Relaxed surfaces of Ag2SnBeS4 (I-4)

Miller indices refer to the conventional cell with roughly a = 5.8 Å, c = 10.3 Å. A slab's termination, or an adsorbate's site, needn't be the most stable one. Unless it was free, the lattice is the bulk crystal's, which may come from another functional.

A (101) slab (6 Ag, 3 Be, 12 S and 3 Sn atoms), relaxed in r2SCAN with the first 10 atoms held:
24
Lattice="5.7343 0 0 -2.8672 5.904 0 0 0 28.6595" pbc="T T F"
S 1.564 5.166 11.434
Ag 2.867 3.119 12.213
S 1.192 1.252 12.667
Ag 0 5.375 13.466
S -1.564 3.54 14.362
Sn 0 1.727 14.719
S 1.675 5.638 15.401
Be 2.867 3.983 15.972
S 1.564 2.381 16.447
Ag 2.867 0.334 17.225
S 0.907 3.908 7.468
Ag 2.72 5.331 7.926
Ag 2.653 2.59 8.768
S 1.391 0.459 9.37
Sn 0.066 4.479 9.672
S -1.178 2.51 10.349
Be 0.017 0.849 10.996
S -1.704 4.398 17.643
Ag 0.084 2.814 18.585
S 4.284 0.852 19.256
Sn 2.887 4.849 19.779
Be 2.593 1.121 20.354
S 1.662 2.928 20.536
S -1.185 5.515 21.306

A (100) slab (8 Ag, 4 Be, 16 S and 4 Sn atoms), relaxed in r2SCAN:
32
Lattice="5.7343 0 0 0 10.3221 0 0 0 26.1287" pbc="T T F"
S 4.026 8.835 7.065
S 1.225 1.352 7.621
Sn 2.91 10.251 8.518
Ag 5.685 8.472 8.742
Be 0.226 2.02 9.179
Ag 2.969 4.965 9.68
S 4.22 1.469 9.981
S 0.977 3.762 10.023
S 1.779 8.917 10.302
S 4.379 6.698 10.431
Ag 5.711 10.305 11.369
Be 2.915 7.732 11.596
Ag 2.731 2.675 11.696
Sn 5.733 5.191 11.762
S 1.694 6.521 12.865
S 4.124 8.924 12.887
S 4.478 3.763 13.241
S 1.173 1.36 13.263
Sn 2.868 0.03 14.366
Ag 0.136 7.837 14.433
Be 5.687 2.571 14.532
Ag 2.891 5.144 14.76
S 4.222 1.537 15.697
S 1.088 3.755 15.827
S 4.381 6.63 16.147
S 1.89 8.923 16.106
Ag 5.632 10.126 16.448
Be 2.641 7.181 16.95
Ag 2.916 3.311 17.386
Sn 5.692 5.09 17.61
S 1.642 6.513 18.508
S 4.575 3.674 19.064

A (101) slab (12 Ag, 6 Be, 24 S and 6 Sn atoms), relaxed in r2SCAN with the first 22 atoms held:
48
Lattice="6.5633 0 0 -1.5533 10.3165 0 0 0 29.4382" pbc="T T F"
S -0.094 1.495 11.434
S 2.411 6.653 11.434
Ag 4.058 1.217 12.213
Ag 0 6.375 12.213
S 3.111 3.539 12.667
S -0.948 8.697 12.667
Ag 0.777 2.81 13.466
Ag 3.282 7.968 13.466
S -0.191 5.018 14.362
S 2.314 10.177 14.362
Sn 4.058 4.404 14.719
Sn 0 9.562 14.719
S 0.281 1.189 15.401
S 2.786 6.347 15.401
Be 4.835 0.839 15.972
Be 0.777 5.998 15.972
S 3.964 2.711 16.447
S -0.094 7.87 16.447
Ag 1.553 2.433 17.225
Ag 4.058 7.591 17.225
S 0.606 4.755 17.68
S 3.111 9.913 17.68
S 1.626 7.493 7.529
S 5.572 2.603 7.559
Ag 6.025 0.355 8.05
Ag -0.259 6.637 8.783
Ag 3.575 1.77 8.913
S 2.276 3.907 9.29
S 4.837 8.79 9.418
Sn 2.436 8.236 9.566
Sn 0.016 3.202 9.652
S 5.27 5.109 10.431
S 1.245 10.24 10.394
Be 3.22 4.805 10.9
Be -0.78 9.956 10.921
Ag 4.865 3.965 18.475
Ag 0.844 8.989 18.461
S 1.491 0.94 19.321
S 3.781 6.213 19.386
Sn 5.645 0.655 19.63
Sn 1.472 5.49 19.782
Be 2.426 2.386 20.389
Be 4.707 7.61 20.467
S 4.448 2.512 20.567
S 0.154 7.387 20.609
Ag 1.864 8.896 21.183
S 1.429 3.793 21.409
S 4.171 9.304 21.454

A (123) slab (10 Ag, 5 Be, 20 S and 5 Sn atoms), relaxed in r2SCAN with the first 15 atoms held:
40
Lattice="6.5633 0 0 -2.505 12.5752 0 0 0 24.7906" pbc="T T F"
S 5.006 2.967 10.833
Be -1.728 11.423 10.798
S 1.745 0.722 10.99
Ag 1.553 9.461 11.312
S 2.825 11.667 11.422
Ag 4.835 7.5 11.826
S -0.857 9.914 12.004
Sn 1.553 5.539 12.34
Be 4.835 3.578 12.854
S 2.501 7.698 12.889
S -0.76 5.453 13.046
Ag 1.553 1.617 13.368
S 2.825 3.823 13.478
Ag 2.33 12.231 13.883
S 5.706 2.07 14.06
Sn 4.31 8.623 7.655
S 3.971 0.716 7.832
Ag 3.553 12.216 7.921
Ag 1.058 10.785 8.287
S 2.015 8.581 8.84
S -1.414 10.753 8.811
Be 0.889 6.989 9.241
S -1.089 7.087 9.316
Ag 4.233 5.095 9.854
S 1.731 5.217 9.9
Sn 4.052 0.81 10.235
Ag 0.872 2.887 10.239
Sn -1.127 10.193 14.433
Be 2.156 8.278 14.87
S 0.031 12.356 14.899
S 3.143 10.17 15.175
S 0.126 8.462 15.561
Ag 5.219 6.391 15.918
Ag 2.678 4.783 16.273
S 3.011 7.138 16.33
Sn 5.759 2.593 16.422
Be 2.151 1.036 16.472
S 0.208 4.771 16.858
S 3.411 2.55 17.129
S 0.439 0.892 17.489

A (213) slab (10 Ag, 5 Be, 20 S and 5 Sn atoms), relaxed in r2SCAN with the first 14 atoms held:
40
Lattice="6.5633 0 0 2.505 12.5752 0 0 0 24.6759" pbc="T T F"
S 2.786 9.09 10.644
Sn 4.058 7.036 10.793
S 6.469 10.903 10.996
S 0.606 0.694 11.312
Be 7.34 8.997 11.307
Ag 4.058 10.958 11.821
Ag 4.835 0.344 12.335
S 3.867 2.727 12.277
S 6.845 4.359 12.7
Sn 1.553 2.305 12.849
S 3.964 6.173 13.052
Be 4.835 4.267 13.364
S 7.169 8.538 13.368
Ag 1.553 6.228 13.878
S 5.61 10.592 7.091
S 8.918 12.451 8.115
Ag 6.058 8.678 8.366
Ag 3.626 10.344 8.638
S 2.878 1.498 8.698
S 6.587 3.16 8.847
Sn 6.631 12.022 8.758
S 3.137 5.499 9.213
Be 0.827 1.35 9.296
Ag 4.326 3.313 9.661
Ag 7.498 4.935 10.238
S 6.435 7.348 10.284
S 3.844 10.458 14.327
Ag 4.941 8.054 14.534
S 6.823 12.139 14.833
Be 4.81 12.121 14.853
Sn 8.079 10.06 15.005
S 1.504 1.405 15.145
Ag 5.573 1.584 15.291
S 4.782 3.87 15.417
Ag 2.363 3.731 15.874
S 1.249 5.801 16.443
Be 2.341 7.459 16.861
S 4.344 7.544 16.892
S 7.908 9.204 17.168
Sn 5.459 5.383 17.379
